Relaxed structures: P-3m1 SrZn2As2(10-11) on Pnma CsPbBr3(010)

4 cells of SrZn2As2(10-11) on 2 of CsPbBr3(010), with [1-210] along [100]; the film is strained by +0.3% and −2.1% in the plane and +0.8% along its normal. The learned potential PET-MAD placed the film on the substrate, for up to three pairs of terminations. DFT then relaxed up to 6 Å on each side of the interface, with the rest of the substrate held and the rest of the film rigid, and the same atoms of each slab alone.

The interface (56 As, 48 Br, 16 Cs, 16 Pb, 28 Sr and 56 Zn atoms), relaxed in r2SCAN+rVV10:
220
Lattice="0 8.429 0 -15.877 0 0 0 0 57.6" pbc="T T F"
Br -15.543 0.029 6.823
Br -7.605 0.029 6.823
Br -12.255 4.257 6.828
Br -4.316 4.257 6.828
Cs -7.968 3.66 7.11
Cs -0.029 3.66 7.11
Cs -11.866 7.874 7.111
Cs -3.928 7.874 7.111
Br -10.392 1.664 9.43
Br -2.453 1.664 9.43
Br -9.453 5.88 9.432
Br -1.514 5.88 9.432
Pb -15.866 8.424 9.747
Pb -7.927 8.424 9.747
Pb -11.917 4.213 9.751
Pb -3.979 4.213 9.751
Br -14.374 2.573 10.22
Br -6.435 2.573 10.22
Br -13.409 6.785 10.22
Br -5.47 6.785 10.22
Cs -12.086 0.582 12.782
Cs -4.148 0.582 12.782
Br -11.395 4.184 12.782
Br -3.457 4.184 12.782
Cs -15.698 4.796 12.782
Cs -7.76 4.796 12.782
Br -8.451 8.398 12.782
Br -0.513 8.398 12.782
Br -14.37 2.561 15.313
Br -6.432 2.561 15.313
Br -13.414 6.776 15.313
Br -5.476 6.776 15.313
Pb -7.939 0 15.721
Pb 0 0 15.721
Pb -11.908 4.215 15.721
Pb -3.969 4.215 15.721
Br -10.401 1.653 16.129
Br -2.463 1.653 16.129
Br -9.445 5.868 16.129
Br -1.507 5.868 16.129
Br -15.364 0.031 18.66
Br -7.426 0.031 18.66
Cs -8.117 3.633 18.66
Cs -0.179 3.633 18.66
Br -12.42 4.245 18.66
Br -4.482 4.245 18.66
Cs -11.729 7.847 18.66
Cs -3.791 7.847 18.66
Br -10.401 1.653 21.191
Br -2.463 1.653 21.191
Br -9.445 5.868 21.191
Br -1.507 5.868 21.191
Pb -7.939 0 21.6
Pb 0 0 21.6
Pb -11.908 4.215 21.6
Pb -3.969 4.215 21.6
Br -14.37 2.561 22.008
Br -6.432 2.561 22.008
Br -13.414 6.776 22.008
Br -5.476 6.776 22.008
Cs -11.942 0.39 24.399
Cs -3.904 0.625 24.509
Br -11.255 4.162 24.511
Br -3.625 4.284 24.539
Cs -7.676 4.813 24.469
Cs -0.011 4.78 24.51
Br -8.31 0.058 24.618
Br -0.289 8.417 24.583
Br -14.039 2.425 26.5
Br -5.633 6.906 26.751
Br -6.293 2.705 27.341
Br -13.871 6.22 27.334
Pb -11.853 3.987 27.422
Pb -4.027 4.673 27.503
Br -10.536 1.297 27.624
Br -1.839 2.495 27.561
Br -9.358 5.827 27.641
Br -1.988 6.854 27.584
Pb -15.655 0.379 27.79
Pb -7.901 8.39 27.758
Zn -5.827 3.098 29.959
Zn -13.732 5.559 29.954
Zn -5.573 7.413 30.25
Zn -13.487 1.245 30.357
As -4.468 1.116 30.481
As -12.441 3.437 30.457
As -4.518 5.222 30.462
As -12.394 7.54 30.542
Sr -2.183 3.176 30.571
Sr -10.12 5.473 30.607
Sr -2.279 7.39 30.592
Sr -10.225 1.257 30.665
As -15.839 1.065 30.862
As -0.045 5.349 30.937
As -7.904 7.595 30.862
As -8.002 3.286 30.968
Zn -6.846 5.335 31.744
Zn -6.786 1.238 31.824
Zn -14.767 3.332 31.756
Zn -14.73 7.395 31.821
Zn -4.074 1.126 32.967
Zn -11.971 3.35 33.015
Zn -4.028 5.312 33.019
Zn -12.005 7.525 33.012
As -10.834 1.209 33.748
As -2.877 3.225 33.732
As -10.81 5.43 33.749
As -2.895 7.457 33.725
Sr -0.639 1.132 33.978
Sr -8.573 3.292 34.006
Sr -0.641 5.359 33.989
Sr -8.57 7.521 33.98
As -14.234 3.241 34.209
As -6.293 5.392 34.202
As -6.308 1.164 34.269
As -14.258 7.467 34.27
Zn -13.075 1.149 34.979
Zn -5.136 3.256 34.979
Zn -13.075 5.363 34.979
Zn -5.136 7.47 34.979
Zn -10.409 1.191 36.258
Zn -2.471 3.298 36.258
Zn -10.409 5.405 36.258
Zn -2.471 7.513 36.258
As -1.292 1.183 37.027
As -9.23 3.291 37.027
As -1.292 5.398 37.027
As -9.23 7.505 37.027
Sr -6.972 1.17 37.256
Sr -14.911 3.277 37.256
Sr -6.972 5.385 37.256
Sr -14.911 7.492 37.256
As -12.65 1.155 37.486
As -4.712 3.262 37.486
As -12.65 5.369 37.486
As -4.712 7.476 37.486
Zn -3.538 1.149 38.256
Zn -11.476 3.256 38.256
Zn -3.538 5.363 38.256
Zn -11.476 7.47 38.256
Zn -0.872 1.191 39.535
Zn -8.81 3.298 39.535
Zn -0.872 5.405 39.535
Zn -8.81 7.513 39.535
As -7.631 1.183 40.305
As -15.57 3.291 40.305
As -7.631 5.398 40.305
As -15.57 7.505 40.305
Sr -13.312 1.17 40.533
Sr -5.373 3.277 40.533
Sr -13.312 5.385 40.533
Sr -5.373 7.492 40.533
As -3.113 1.155 40.763
As -11.052 3.262 40.763
As -3.113 5.369 40.763
As -11.052 7.476 40.763
Zn -9.877 1.149 41.533
Zn -1.939 3.256 41.533
Zn -9.877 5.363 41.533
Zn -1.939 7.47 41.533
Zn -7.212 1.191 42.812
Zn -15.15 3.298 42.812
Zn -7.212 5.405 42.812
Zn -15.15 7.513 42.812
As -13.971 1.183 43.582
As -6.033 3.291 43.582
As -13.971 5.398 43.582
As -6.033 7.505 43.582
Sr -3.775 1.17 43.811
Sr -11.713 3.277 43.811
Sr -3.775 5.385 43.811
Sr -11.713 7.492 43.811
As -9.453 1.155 44.04
As -1.514 3.262 44.04
As -9.453 5.369 44.04
As -1.514 7.476 44.04
Zn -0.34 1.149 44.81
Zn -8.278 3.256 44.81
Zn -0.34 5.363 44.81
Zn -8.278 7.47 44.81
Zn -13.551 1.191 46.09
Zn -5.613 3.298 46.09
Zn -13.551 5.405 46.09
Zn -5.613 7.513 46.09
As -4.438 1.183 46.812
As -12.376 3.29 46.812
As -4.438 5.398 46.812
As -12.376 7.505 46.812
Sr -10.113 1.173 47.067
Sr -2.174 3.28 47.067
Sr -10.113 5.387 47.067
Sr -2.174 7.495 47.067
As -15.798 1.171 47.337
As -7.86 3.278 47.337
As -15.798 5.386 47.337
As -7.86 7.493 47.337
Zn -6.671 1.177 48.084
Zn -14.609 3.284 48.084
Zn -6.671 5.391 48.084
Zn -14.609 7.498 48.084
Zn -3.909 1.172 49.248
Zn -11.848 3.279 49.248
Zn -3.909 5.386 49.248
Zn -11.848 7.493 49.248
As -10.726 1.173 50.151
As -2.787 3.28 50.151
As -10.726 5.388 50.151
As -2.787 7.495 50.151
Sr -0.583 1.171 50.411
Sr -8.522 3.278 50.411
Sr -0.583 5.385 50.411
Sr -8.522 7.492 50.411
As -6.293 1.169 50.615
As -14.231 3.276 50.615
As -6.293 5.384 50.615
As -14.231 7.491 50.615
Zn -13.022 1.17 50.776
Zn -5.083 3.277 50.776
Zn -13.022 5.384 50.776
Zn -5.083 7.492 50.776

The strained slab of P-3m1 SrZn2As2(10-11) alone (56 As, 28 Sr and 56 Zn atoms), relaxed in r2SCAN+rVV10:
140
Lattice="0 8.429 0 -15.877 0 0 0 0 33.6" pbc="T T F"
Zn -13.586 1.168 6.592
Zn -5.647 3.276 6.592
Zn -13.586 5.383 6.592
Zn -5.647 7.49 6.592
As -4.444 1.169 6.707
As -12.382 3.276 6.707
As -4.444 5.383 6.707
As -12.382 7.49 6.707
Sr -10.174 1.168 6.947
Sr -2.236 3.275 6.947
Sr -10.174 5.382 6.947
Sr -2.236 7.489 6.947
As -0.018 1.166 7.168
As -7.956 3.273 7.168
As -0.018 5.381 7.168
As -7.956 7.488 7.168
Zn -6.86 1.166 8.069
Zn -14.798 3.273 8.069
Zn -6.86 5.381 8.069
Zn -14.798 7.488 8.069
Zn -4.045 1.168 9.23
Zn -11.984 3.275 9.23
Zn -4.045 5.383 9.23
Zn -11.984 7.49 9.23
As -10.817 1.171 10.005
As -2.878 3.278 10.005
As -10.817 5.385 10.005
As -2.878 7.492 10.005
Sr -0.625 1.167 10.263
Sr -8.563 3.274 10.263
Sr -0.625 5.381 10.263
Sr -8.563 7.489 10.263
As -6.286 1.157 10.503
As -14.224 3.265 10.503
As -6.286 5.372 10.503
As -14.224 7.479 10.503
Zn -13.064 1.151 11.244
Zn -5.125 3.258 11.244
Zn -13.064 5.365 11.244
Zn -5.125 7.472 11.244
Zn -10.398 1.193 12.523
Zn -2.459 3.3 12.523
Zn -10.398 5.407 12.523
Zn -2.459 7.515 12.523
As -1.281 1.185 13.293
As -9.219 3.293 13.293
As -1.281 5.4 13.293
As -9.219 7.507 13.293
Sr -6.961 1.172 13.522
Sr -14.9 3.279 13.522
Sr -6.961 5.387 13.522
Sr -14.9 7.494 13.522
As -12.639 1.157 13.751
As -4.701 3.264 13.751
As -12.639 5.371 13.751
As -4.701 7.478 13.751
Zn -3.526 1.151 14.521
Zn -11.465 3.258 14.521
Zn -3.526 5.365 14.521
Zn -11.465 7.472 14.521
Zn -0.861 1.193 15.8
Zn -8.799 3.3 15.8
Zn -0.861 5.407 15.8
Zn -8.799 7.515 15.8
As -7.62 1.185 16.57
As -15.559 3.293 16.57
As -7.62 5.4 16.57
As -15.559 7.507 16.57
Sr -13.301 1.172 16.799
Sr -5.362 3.279 16.799
Sr -13.301 5.387 16.799
Sr -5.362 7.494 16.799
As -3.102 1.157 17.029
As -11.04 3.264 17.029
As -3.102 5.371 17.029
As -11.04 7.478 17.029
Zn -9.866 1.151 17.798
Zn -1.927 3.258 17.798
Zn -9.866 5.365 17.798
Zn -1.927 7.472 17.798
Zn -7.2 1.193 19.078
Zn -15.139 3.3 19.078
Zn -7.2 5.407 19.078
Zn -15.139 7.515 19.078
As -13.96 1.185 19.847
As -6.021 3.293 19.847
As -13.96 5.4 19.847
As -6.021 7.507 19.847
Sr -3.763 1.172 20.076
Sr -11.702 3.279 20.076
Sr -3.763 5.387 20.076
Sr -11.702 7.494 20.076
As -9.441 1.157 20.306
As -1.503 3.264 20.306
As -9.441 5.371 20.306
As -1.503 7.478 20.306
Zn -0.329 1.151 21.075
Zn -8.267 3.258 21.075
Zn -0.329 5.365 21.075
Zn -8.267 7.472 21.075
Zn -13.54 1.193 22.355
Zn -5.602 3.3 22.355
Zn -13.54 5.407 22.355
Zn -5.602 7.515 22.355
As -4.427 1.185 23.077
As -12.365 3.292 23.077
As -4.427 5.4 23.077
As -12.365 7.507 23.077
Sr -10.101 1.175 23.332
Sr -2.163 3.282 23.332
Sr -10.101 5.389 23.332
Sr -2.163 7.497 23.332
As -15.787 1.173 23.602
As -7.848 3.28 23.602
As -15.787 5.388 23.602
As -7.848 7.495 23.602
Zn -6.659 1.179 24.349
Zn -14.598 3.286 24.349
Zn -6.659 5.393 24.349
Zn -14.598 7.5 24.349
Zn -3.898 1.174 25.514
Zn -11.836 3.281 25.514
Zn -3.898 5.388 25.514
Zn -11.836 7.495 25.514
As -10.715 1.175 26.417
As -2.776 3.282 26.417
As -10.715 5.389 26.417
As -2.776 7.497 26.417
Sr -0.572 1.173 26.676
Sr -8.511 3.28 26.676
Sr -0.572 5.387 26.676
Sr -8.511 7.494 26.676
As -6.282 1.171 26.88
As -14.22 3.278 26.88
As -6.282 5.386 26.88
As -14.22 7.493 26.88
Zn -13.011 1.172 27.041
Zn -5.072 3.279 27.041
Zn -13.011 5.386 27.041
Zn -5.072 7.494 27.041

The interface (56 As, 48 Br, 16 Cs, 16 Pb, 28 Sr and 56 Zn atoms), relaxed in r2SCAN+rVV10:
220
Lattice="0 8.429 0 -15.877 0 0 0 0 57.6" pbc="T T F"
Br -14.372 2.503 6.671
Br -6.433 2.503 6.671
Br -13.4 6.724 6.671
Br -5.462 6.724 6.671
Pb -11.95 4.142 6.894
Pb -4.011 4.142 6.894
Pb -15.833 8.354 6.894
Pb -7.895 8.354 6.894
Br -10.271 1.722 7.452
Br -2.333 1.722 7.452
Br -9.568 5.936 7.459
Br -1.63 5.936 7.459
Br -15.362 0.004 9.72
Br -7.423 0.004 9.72
Br -12.42 4.221 9.724
Br -4.482 4.221 9.724
Cs -8.109 3.653 9.77
Cs -0.171 3.653 9.77
Cs -11.724 7.87 9.769
Cs -3.786 7.87 9.769
Br -10.401 1.653 12.316
Br -2.463 1.653 12.316
Br -9.445 5.868 12.316
Br -1.507 5.868 12.316
Pb -7.939 0 12.724
Pb 0 0 12.724
Pb -11.908 4.215 12.724
Pb -3.969 4.215 12.724
Br -14.37 2.561 13.133
Br -6.432 2.561 13.133
Br -13.414 6.776 13.133
Br -5.476 6.776 13.133
Cs -12.086 0.582 15.664
Cs -4.148 0.582 15.664
Br -11.395 4.184 15.664
Br -3.457 4.184 15.664
Cs -15.698 4.796 15.664
Cs -7.76 4.796 15.664
Br -8.451 8.398 15.664
Br -0.513 8.398 15.664
Br -14.37 2.561 18.195
Br -6.432 2.561 18.195
Br -13.414 6.776 18.195
Br -5.476 6.776 18.195
Pb -7.939 0 18.603
Pb 0 0 18.603
Pb -11.908 4.215 18.603
Pb -3.969 4.215 18.603
Br -10.401 1.653 19.011
Br -2.463 1.653 19.011
Br -9.445 5.868 19.011
Br -1.507 5.868 19.011
Br -15.364 0.031 21.542
Br -7.426 0.031 21.542
Cs -8.117 3.633 21.542
Cs -0.179 3.633 21.542
Br -12.42 4.245 21.542
Br -4.482 4.245 21.542
Cs -11.729 7.847 21.542
Cs -3.791 7.847 21.542
Br -10.376 1.684 23.991
Br -1.557 5.87 24.034
Br -2.473 1.707 24.078
Br -9.547 5.945 24.186
Pb -7.936 0.042 24.498
Pb -11.943 4.169 24.538
Pb -3.982 4.264 24.466
Pb -0.079 8.421 24.587
Br -5.51 6.783 24.731
Br -6.458 2.605 24.763
Br -14.339 2.484 24.938
Br -13.575 6.609 24.903
Cs -11.876 0.389 27.001
Cs -4.249 0.647 27.072
Cs -7.839 4.786 27.242
Cs -0.122 4.68 27.297
Br -0.597 8.339 27.409
Br -8.074 0.137 27.482
Br -3.75 4.38 27.517
Br -11.441 3.9 27.569
Zn -7.293 0.623 30.181
Zn -15.139 7.068 30.418
Zn -15.077 2.758 30.526
As -13.845 0.684 30.559
As -6.004 2.714 30.558
Sr -11.657 2.868 30.62
As -13.959 4.927 30.6
Sr -3.748 4.853 30.585
As -5.958 7.013 30.57
Zn -7.091 4.879 30.653
Sr -11.699 6.968 30.902
Sr -3.77 0.666 30.967
As -1.526 2.765 31.025
As -9.533 0.686 31.069
As -9.432 4.916 31.067
As -1.56 6.975 31.052
Zn -0.466 0.656 31.939
Zn -8.378 2.743 31.935
Zn -8.373 7.051 31.943
Zn -0.45 4.891 31.95
Zn -13.494 0.695 33.09
Zn -5.594 2.764 33.089
Zn -13.534 4.894 33.12
Zn -5.576 6.983 33.094
As -4.425 4.876 33.845
As -4.419 0.669 33.91
As -12.355 2.8 33.857
As -12.36 7.003 33.895
Sr -10.11 0.69 34.138
Sr -2.165 2.791 34.131
Sr -10.094 4.884 34.135
Sr -2.169 6.971 34.138
As -15.754 0.659 34.361
As -7.824 2.767 34.38
As -15.772 4.876 34.391
As -7.82 6.997 34.378
Zn -6.666 0.657 35.118
Zn -14.604 2.764 35.118
Zn -6.666 4.871 35.118
Zn -14.604 6.979 35.118
Zn -4 0.699 36.398
Zn -11.938 2.806 36.398
Zn -4 4.914 36.398
Zn -11.938 7.021 36.398
As -10.76 0.692 37.167
As -2.821 2.799 37.167
As -10.76 4.906 37.167
As -2.821 7.014 37.167
Sr -0.563 0.679 37.396
Sr -8.502 2.786 37.396
Sr -0.563 4.893 37.396
Sr -8.502 7 37.396
As -6.241 0.663 37.626
As -14.18 2.77 37.626
As -6.241 4.877 37.626
As -14.18 6.985 37.626
Zn -13.005 0.657 38.395
Zn -5.067 2.764 38.395
Zn -13.005 4.871 38.395
Zn -5.067 6.979 38.395
Zn -10.34 0.699 39.675
Zn -2.401 2.806 39.675
Zn -10.34 4.914 39.675
Zn -2.401 7.021 39.675
As -1.222 0.692 40.444
As -9.161 2.799 40.444
As -1.222 4.906 40.444
As -9.161 7.014 40.444
Sr -6.903 0.679 40.673
Sr -14.841 2.786 40.673
Sr -6.903 4.893 40.673
Sr -14.841 7 40.673
As -12.581 0.663 40.903
As -4.642 2.77 40.903
As -12.581 4.877 40.903
As -4.642 6.985 40.903
Zn -3.468 0.657 41.672
Zn -11.406 2.764 41.672
Zn -3.468 4.871 41.672
Zn -11.406 6.979 41.672
Zn -0.802 0.699 42.952
Zn -8.741 2.806 42.952
Zn -0.802 4.914 42.952
Zn -8.741 7.021 42.952
As -7.562 0.692 43.721
As -15.501 2.799 43.721
As -7.562 4.906 43.721
As -15.501 7.014 43.721
Sr -13.242 0.679 43.95
Sr -5.304 2.786 43.95
Sr -13.242 4.893 43.95
Sr -5.304 7 43.95
As -3.043 0.663 44.18
As -10.982 2.77 44.18
As -3.043 4.877 44.18
As -10.982 6.985 44.18
Zn -9.808 0.657 44.95
Zn -1.869 2.764 44.95
Zn -9.808 4.871 44.95
Zn -1.869 6.979 44.95
Zn -7.142 0.699 46.229
Zn -15.081 2.806 46.229
Zn -7.142 4.914 46.229
Zn -15.081 7.021 46.229
As -13.906 0.692 46.951
As -5.967 2.799 46.951
As -13.906 4.906 46.951
As -5.967 7.013 46.951
Sr -3.704 0.681 47.207
Sr -11.642 2.788 47.207
Sr -3.704 4.896 47.207
Sr -11.642 7.003 47.207
As -9.389 0.679 47.476
As -1.451 2.787 47.476
As -9.389 4.894 47.476
As -1.451 7.001 47.476
Zn -0.262 0.685 48.224
Zn -8.2 2.792 48.224
Zn -0.262 4.899 48.224
Zn -8.2 7.007 48.224
Zn -13.377 0.68 49.388
Zn -5.438 2.787 49.388
Zn -13.377 4.894 49.388
Zn -5.438 7.002 49.388
As -4.317 0.681 50.291
As -12.255 2.789 50.291
As -4.317 4.896 50.291
As -12.255 7.003 50.291
Sr -10.051 0.679 50.551
Sr -2.113 2.786 50.551
Sr -10.051 4.893 50.551
Sr -2.113 7.001 50.551
As -15.761 0.678 50.754
As -7.822 2.785 50.754
As -15.761 4.892 50.754
As -7.822 6.999 50.754
Zn -6.613 0.678 50.916
Zn -14.551 2.785 50.916
Zn -6.613 4.893 50.916
Zn -14.551 7 50.916
